Relaxed structures: amorphous Ti74Ta19Ba7 oxide

A learned potential made each cell by melting and quenching, and DFT then relaxed it at 0 K.

A cell of the glass, with its volume free (Ba2O65Ta6Ti24), relaxed in r2SCAN+rVV10:
97
Lattice="10.6278 0 0 0 10.6278 0 0 0 10.6278" pbc="T T T"
O 6.162 5.79 0.161
O 4.05 1.118 0.335
O 0.12 9.346 0.326
Ti 3.644 9.749 0.271
O 2.43 2.935 0.508
Ti 0.277 2.581 0.633
Ti 7.445 2.311 0.887
O 3.462 7.968 0.895
Ba 7.472 9.434 1.084
O 10.404 6.832 1.154
O 9.23 2.435 1.28
O 6.086 3.428 1.497
O 0.399 4.261 1.472
O 4.109 5.408 1.629
Ti 2.347 4.542 1.675
Ti 2.948 1.571 1.82
O 2.675 10.342 1.793
O 0.939 1.388 1.961
Ta 6.093 5.193 2.206
O 8.175 5.175 2.161
O 7.229 1.044 2.265
Ti 0.687 10.026 2.269
O 6.19 7.17 2.373
Ti 2.7 7.398 2.464
Ta 9.992 5.636 2.658
O 1.65 5.905 2.752
O 1.331 8.457 2.844
O 5.318 9.878 2.828
O 9.602 9.914 2.859
O 2.589 3.272 2.96
O 4.19 1.631 3.294
Ti 5.918 0.997 3.543
O 9.65 7.129 3.699
Ti 5.637 8.292 3.653
O 5.391 4.912 3.928
O 3.876 7.432 3.851
O 7.461 8.866 3.87
Ba 9.489 1.906 4.142
O 10.503 4.457 4.144
O 6.872 2.651 4.155
O 1.034 10.6 4.182
Ti 9.097 8.776 4.359
Ti 3.195 2.763 4.732
O 6.228 0.308 5.21
O 2.845 4.613 5.21
O 1.604 2.247 5.374
O 7.775 5.135 5.4
Ti 4.282 6.062 5.376
O 5.832 7.412 5.36
Ti 6.449 3.763 5.502
O 3.529 0.606 5.727
Ti 0.94 4.644 5.689
O 9.215 10.207 5.72
O 4.736 2.689 5.808
O 0.611 6.441 5.809
Ta 1.734 0.123 5.864
O 8.559 7.831 6.112
Ti 7.14 6.495 6.35
O 5.457 5.245 6.477
O 3.333 7.029 6.536
O 1.571 8.986 6.496
Ta 5.282 0.95 6.76
O 10.571 3.543 6.779
O 6.986 2.653 6.879
Ti 1.624 7.218 7.075
Ta 8.359 9.453 7.252
O 4.59 9.897 7.427
O 0.743 0.564 7.48
O 7.108 0.229 7.655
O 1.717 5.237 7.686
O 6.878 8.24 7.828
Ti 0.455 2.389 8.096
O 7.396 5.703 8.059
O 9.245 1.846 8.278
O 2.419 2.373 8.36
O 5.174 1.8 8.507
Ti 5.233 8.623 8.508
Ti 7.555 2.032 8.582
O 9.63 9.297 8.613
O 0.873 7.361 8.9
O 4.358 7.079 8.957
Ti 0.993 5.353 9.281
Ti 0.702 10.167 9.281
Ti 3.746 2.482 9.509
O 4.34 4.219 9.529
O 2.492 9.8 9.509
O 0.374 3.567 9.56
O 9.749 5.694 9.556
Ta 7.829 5.533 9.773
O 7.687 3.582 9.858
O 0.49 1.139 9.951
O 5.327 9.405 10.138
O 7.289 1.082 10.223
Ti 10.06 7.622 10.232
Ti 4.24 5.839 10.259
O 8.233 7.449 10.273
O 2.306 5.577 10.547

A cell of the glass, with its volume free (Ba2O65Ta6Ti24), relaxed in r2SCAN+rVV10:
97
Lattice="10.4931 0 0 0 10.4931 0 0 0 10.4931" pbc="T T T"
O 5.295 8.594 0.078
O 0.941 6.725 0.426
Ti 7.185 9.324 0.425
O 6.156 0.548 0.462
Ti 8.147 3.805 0.541
Ti 4.857 3.947 0.479
O 3.461 7.213 0.862
O 7.693 7.626 0.899
O 4.425 2.311 1.028
Ti 9.435 6.946 1.042
O 1.48 9.5 0.964
O 8.579 10.269 1.206
Ti 2.223 5.688 1.322
O 8.947 5.225 1.375
O 1.764 1.715 1.669
O 6.622 3.699 1.832
Ti 4.536 8.471 1.802
O 1.065 4.333 1.945
O 3.774 10.246 1.912
Ti 5.366 0.951 1.974
O 9.176 2.508 2.045
O 4.152 4.916 2.029
Ti 1.862 0.021 2.429
O 6.064 9.528 2.464
Ta 0.472 2.717 2.607
O 10.08 7.645 2.562
Ti 8.747 0.595 2.738
O 0.103 0.538 3.095
O 6.951 1.267 3.087
O 2.346 6.47 3.117
O 5.003 7.282 3.08
Ti 6.514 3.236 3.598
Ta 4.137 5.729 3.808
O 1.876 9.101 3.842
O 4.868 2.282 3.863
O 8.304 9.606 3.927
Ti 0.729 7.285 3.951
O 2.66 1.093 4.143
O 0.004 5.6 4.137
O 5.774 4.814 4.202
O 2.933 4.169 4.435
Ti 6.457 9.847 4.385
O 0.442 3.002 4.521
O 8.041 3.563 4.574
O 4.538 9.564 4.864
O 9.116 1.181 5.007
Ba 8.023 6.194 5.134
O 10.097 8.096 5.193
Ta 3.523 2.508 5.29
Ti 9.721 9.891 5.338
Ti 2.688 10.046 5.267
Ti 1.012 4.693 5.404
O 4.407 6.611 5.565
O 6.669 0.623 5.68
Ti 9.216 2.776 5.768
O 1.682 6.394 5.796
O 6.652 8.545 5.78
O 0.87 10.369 6.024
Ti 4.847 8.179 6.317
O 5.059 2.836 6.4
O 10.038 4.509 6.487
O 2.947 1.061 6.612
O 2.938 8.617 6.556
O 2.346 3.65 6.702
O 8.829 9.776 6.968
O 8.024 3.113 7.296
O 10.273 2.093 7.38
O 6.38 5.04 7.41
Ti 2.089 7.204 7.403
Ta 6.834 10.252 7.394
O 5.089 9.718 7.567
Ti 1.132 0.97 7.665
O 8.176 7.122 7.753
Ta 6.13 3.162 7.956
O 0.441 7.603 8.024
O 5.435 7.369 8.102
O 3.102 5.925 8.286
Ti 9.253 8.411 8.281
O 6.45 1.298 8.352
Ti 9.525 3.815 8.497
Ta 2.463 3.937 8.633
Ti 6.83 6.123 8.709
O 0.776 10.111 8.825
O 2.004 2.106 8.924
O 4.398 3.346 8.907
O 0.696 4.534 8.863
O 2.769 8.286 9.103
O 7.571 9.365 9.072
O 8.408 5.093 9.351
Ba 3.887 0.452 9.524
Ti 4.271 7.145 9.599
O 6.564 3.492 9.906
O 9.268 2.805 9.961
Ti 1.116 8.561 9.979
O 5.513 5.818 10.088
O 9.704 8.288 10.079
O 2.971 4.552 10.484

A cell of the glass, with its volume free (Ba2O65Ta6Ti24), relaxed in r2SCAN+rVV10:
97
Lattice="10.4322 0 0 0 10.4322 0 0 0 10.4322" pbc="T T T"
O 10.223 0.786 0.25
O 5.993 4.915 0.157
O 2.016 6.916 0.328
O 7.559 1.497 0.469
O 7.57 8.33 0.474
Ti 5.062 3.4 0.695
Ti 6.95 10.184 0.704
O 3.482 4.383 0.834
O 2.872 9.144 0.842
O 3.746 1.843 0.877
O 4.935 7.266 1.029
O 10.301 8.604 1.016
O 8.267 6.133 1.307
O 9.329 3.218 1.483
Ti 3.603 0.201 1.601
Ti 2.278 3.025 1.654
O 5.43 10.218 1.662
O 1.246 4.602 1.818
Ti 9.826 4.953 1.771
Ti 10.368 10.286 1.799
Ti 1.518 7.752 2.016
O 8.461 9.992 2.015
O 1.714 1.138 2.079
Ti 8.512 7.88 2.1
O 5.735 3.078 2.341
O 10.288 6.759 2.721
Ti 4.801 7.133 2.926
O 2.954 7.294 2.943
O 6.87 7.554 2.97
O 1.103 9.221 3.069
O 3.24 2.873 3.277
Ba 7.741 1.877 3.414
O 4.817 5.441 3.393
O 3.59 0.146 3.528
O 10.183 0.618 3.713
O 9.335 4.683 3.802
O 0.859 2.847 3.969
Ti 4.893 3.712 3.961
Ta 1.993 1.28 4.13
O 8.921 8.381 4.067
O 5.076 8.253 4.48
O 6.824 10.029 4.5
Ti 9.656 6.46 4.558
O 6.721 4.062 4.672
Ti 5.01 10.292 4.767
O 5.319 1.739 4.928
Ti 6.94 8.207 4.885
Ta 10.337 9.531 4.884
Ta 10.231 3.642 5.296
O 0.523 7.732 5.34
O 7.976 6.519 5.378
O 1.614 10.268 5.502
O 2.947 1.856 5.617
O 0.491 5.431 5.596
O 9.035 2.179 5.714
O 4.297 4.021 5.729
Ti 7.048 4.835 6.208
O 2.95 6.404 6.424
O 4.161 9.932 6.373
O 9.508 10.099 6.436
O 0.868 2.848 6.653
O 6.623 8.632 6.729
Ta 4.494 2.241 6.766
O 8.842 4.444 6.791
O 5.734 5.914 6.902
Ti 1.218 6.83 6.883
O 6.273 3.295 7.245
Ti 9.832 1.451 7.269
Ti 4.064 5.339 7.264
O 5.837 0.924 7.443
Ti 2.491 10.056 7.421
O 1.505 8.5 7.657
O 10.096 6.619 7.846
O 3.492 3.606 7.943
O 0.968 0.686 8.041
Ti 5.55 9.407 7.953
O 3.256 1.303 8.092
Ti 1.824 2.66 8.388
O 1.27 4.858 8.361
O 8.531 1.116 8.476
Ti 6.859 2.138 8.628
Ta 9.548 4.88 8.604
O 10.226 2.889 8.734
O 3.737 9.159 8.716
Ba 9.475 8.892 8.903
O 7.998 6.128 8.992
O 3.487 6.045 9.086
O 5.6 7.624 9.12
O 8.074 3.573 9.311
O 6.55 10.06 9.373
O 5.458 2.429 9.634
Ti 3.755 7.715 10.015
Ti 1.987 5.141 10.141
O 1.738 3.072 10.178
Ti 9.156 2.262 10.334
Ta 6.742 6.572 10.291
O 10.302 5.284 10.367

A cell of the glass, with its volume free (Ba2O65Ta6Ti24), relaxed in r2SCAN+rVV10:
97
Lattice="10.5158 0 0 0 10.5158 0 0 0 10.5158" pbc="T T T"
O 2.578 5.16 0.028
O 5.176 6.813 0.031
O 0.612 8.137 0.204
O 8.834 0.335 0.342
O 7.396 5.311 0.452
O 8.742 7.666 0.572
Ti 2.93 3.408 0.795
Ta 7.593 9.495 0.937
O 4.286 9.2 1.011
Ti 9.942 1.545 1.072
O 6.319 2.948 1.224
O 3.58 1.495 1.405
O 9.35 3.389 1.519
Ta 8.992 5.269 1.505
O 6.447 0.316 1.556
O 0.782 0.535 1.662
Ti 4.948 7.508 1.703
Ti 10.353 7.855 1.83
O 0.251 6.081 1.915
Ti 4.652 0.133 2.012
O 1.639 3.029 2.007
O 4.07 4.126 2.024
O 6.49 8.294 2.138
O 9.032 9.277 2.47
Ti 5.79 3.943 2.633
O 5.733 5.914 2.803
Ti 2.059 1.368 2.916
O 8.67 6.665 2.908
O 2.939 10.194 2.948
O 9.118 1.295 2.971
O 3.461 7.518 2.964
O 7.705 4.411 3.068
O 0.791 8.609 3.3
Ti 8.861 3.003 3.612
O 5.291 0.061 3.909
O 10.343 3.948 3.926
Ba 2.393 5.135 3.879
Ti 7.205 6.324 3.901
Ti 9.713 10.194 3.883
O 5.869 2.719 4.035
Ti 2.516 8.702 3.954
O 3.226 2.051 4.203
O 0.785 0.832 4.334
O 6.981 7.811 4.9
Ti 4.797 1.655 5.028
O 8.194 10.166 5.028
O 4.776 5.012 5.216
Ti 6.143 9.545 5.22
O 8.757 2.726 5.405
O 2.192 7.52 5.541
O 2.789 10.018 5.509
O 7.624 5.569 5.617
O 10.496 9.353 5.619
O 4.724 8.425 5.666
Ti 10.392 4.041 5.822
O 0.322 5.796 5.79
O 1.446 3.25 6.094
Ti 1.199 0.275 6.184
O 5.657 0.473 6.309
Ti 0.522 7.483 6.518
O 9.159 7.711 6.544
O 4.2 2.703 6.674
Ti 7.431 6.998 6.738
O 9.99 0.901 6.927
Ta 5.21 4.54 6.88
Ta 8.906 9.785 6.943
O 6.693 3.261 6.952
Ta 3.36 8.622 6.992
O 7.014 8.974 7.099
Ti 8.227 2.417 7.219
O 9.492 3.822 7.484
O 1.518 9.143 7.467
O 2.043 1.122 7.622
O 5.838 6.264 7.589
O 3.438 4.805 7.738
O 7.746 0.675 7.772
Ta 2.587 2.91 7.767
O 4.289 9.744 8.208
O 0.609 6.774 8.292
O 3.21 7.254 8.308
Ti 6.055 10.352 8.374
O 1.206 4.169 8.512
O 8.015 6.726 8.661
O 9.517 9.096 8.654
Ti 2.246 5.791 8.914
O 5.702 4.309 9.184
O 5.736 1.364 9.32
O 8.234 2.867 9.276
Ti 10.043 3.731 9.31
Ti 6.437 6.02 9.546
Ti 9.719 7.488 9.461
O 3.117 2.632 9.574
O 6.743 9.314 9.766
Ti 6.524 2.857 9.95
Ba 2.153 10.258 9.973
O 0.255 2.238 10.058
O 9.848 5.322 10.177
